Relaxed structures: Im-3m Cr(100) on P63mc BeO(10-10)

4 cells of Cr(100) on 3 of BeO(10-10), with [011] along [0001]; the film is strained by +4.6% and −3.4% in the plane and −0.7% along its normal. The learned potential PET-MAD placed the film on the substrate, for up to three pairs of terminations. DFT then relaxed up to 6 Å on each side of the interface, with the rest of the substrate held and the rest of the film rigid, and the same atoms of each slab alone.

The interface (Be42Cr32O42), relaxed in r2SCAN+rVV10:
116
Lattice="0 4.3662 0 -8.0661 0 0 0 0 40.32" pbc="T T F"
O -5.379 2.743 6.715
O -2.69 2.743 6.715
O -0.001 2.743 6.715
Be -5.379 4.226 6.938
Be -2.69 4.226 6.938
Be -0.002 4.226 6.938
Be -6.723 2.197 7.349
Be -4.034 2.197 7.349
Be -1.345 2.197 7.349
O -6.724 0.538 7.415
O -4.035 0.538 7.415
O -1.346 0.538 7.415
O -6.723 2.722 9.008
O -4.034 2.722 9.008
O -1.345 2.722 9.008
Be -6.722 4.351 9.039
Be -4.033 4.351 9.039
Be -1.344 4.351 9.039
O -5.377 0.537 9.766
O -2.689 0.537 9.766
O 0 0.537 9.766
Be -5.378 2.193 9.759
Be -2.689 2.193 9.759
Be -0.001 2.193 9.759
Be -5.377 0 11.32
Be -2.689 0 11.32
Be 0 0 11.32
O -5.377 2.716 11.32
O -2.689 2.716 11.32
O 0 2.716 11.32
O -6.722 0.533 12.097
O -4.033 0.533 12.097
O -1.344 0.533 12.097
Be -6.722 2.183 12.097
Be -4.033 2.183 12.097
Be -1.344 2.183 12.097
Be -6.722 0 13.649
Be -4.033 0 13.649
Be -1.344 0 13.649
O -6.722 2.716 13.649
O -4.033 2.716 13.649
O -1.344 2.716 13.649
O -5.377 0.533 14.425
O -2.689 0.533 14.425
O 0 0.533 14.425
Be -5.377 2.183 14.425
Be -2.689 2.183 14.425
Be 0 2.183 14.425
Be -5.377 0 15.977
Be -2.689 0 15.977
Be 0 0 15.977
O -5.377 2.716 15.977
O -2.689 2.716 15.977
O 0 2.716 15.977
O -6.722 0.533 16.754
O -4.033 0.533 16.754
O -1.344 0.533 16.754
Be -6.722 2.183 16.754
Be -4.033 2.183 16.754
Be -1.344 2.183 16.754
Be -6.734 0.005 18.318
Be -4.031 0.006 18.305
Be -1.335 0.007 18.318
O -6.737 2.717 18.313
O -4.033 2.718 18.298
O -1.329 2.72 18.311
O -5.392 0.535 19.049
Be -5.385 2.173 19.047
Be -2.681 2.175 19.046
O -2.674 0.538 19.052
O -0.001 0.541 19.131
Be -0.001 2.181 19.094
Be -5.357 0.009 20.647
Be -2.71 0.007 20.643
O -5.387 2.728 20.606
O -2.681 2.728 20.604
O -0.002 2.729 20.739
Be -0.002 0.025 20.759
Be -4.033 2.093 21.216
O -4.032 0.561 21.268
Be -6.673 2.137 21.343
Be -1.395 2.13 21.33
O -6.681 0.567 21.435
O -1.389 0.563 21.432
Cr -6.184 0.498 23.504
Cr -1.95 0.5 23.494
Cr -4.069 2.697 23.66
Cr -0.037 2.702 23.703
Cr -4.072 0.511 25.041
Cr -6.089 2.686 25.035
Cr -2.052 2.686 25.036
Cr -0.038 0.511 25.07
Cr -6.084 0.51 26.527
Cr -2.061 0.51 26.526
Cr -4.073 2.698 26.557
Cr -0.039 2.693 26.564
Cr -4.073 0.511 28.025
Cr -0.04 0.51 28.025
Cr -6.088 2.694 28.018
Cr -2.058 2.694 28.017
Cr -6.091 0.51 29.507
Cr -2.058 0.51 29.507
Cr -4.074 2.694 29.507
Cr -0.041 2.694 29.507
Cr -4.074 0.51 30.972
Cr -0.041 0.51 30.972
Cr -6.091 2.694 30.972
Cr -2.058 2.694 30.972
Cr -6.091 0.51 32.437
Cr -2.058 0.51 32.437
Cr -4.074 2.694 32.437
Cr -0.041 2.694 32.437
Cr -4.074 0.51 33.902
Cr -0.041 0.51 33.902
Cr -6.091 2.694 33.902
Cr -2.058 2.694 33.902

The strained slab of Im-3m Cr(100) alone (Cr32), relaxed in r2SCAN+rVV10:
32
Lattice="0 4.3662 0 -8.0661 0 0 0 0 24" pbc="T T F"
Cr -5.472 1.262 6.817
Cr -1.439 1.262 6.817
Cr -7.489 3.445 6.817
Cr -3.456 3.445 6.817
Cr -7.489 1.262 8.283
Cr -3.456 1.262 8.283
Cr -5.472 3.445 8.283
Cr -1.439 3.445 8.283
Cr -5.472 1.262 9.776
Cr -1.439 1.262 9.776
Cr -7.489 3.445 9.776
Cr -3.456 3.445 9.776
Cr -7.489 1.262 11.253
Cr -3.456 1.262 11.253
Cr -5.472 3.445 11.253
Cr -1.439 3.445 11.253
Cr -5.472 1.262 12.732
Cr -1.439 1.262 12.732
Cr -7.489 3.445 12.732
Cr -3.456 3.445 12.732
Cr -7.489 1.262 14.198
Cr -3.456 1.262 14.198
Cr -5.472 3.445 14.198
Cr -1.439 3.445 14.198
Cr -5.472 1.262 15.663
Cr -1.439 1.262 15.663
Cr -7.489 3.445 15.663
Cr -3.456 3.445 15.663
Cr -7.489 1.262 17.128
Cr -3.456 1.262 17.128
Cr -5.472 3.445 17.128
Cr -1.439 3.445 17.128
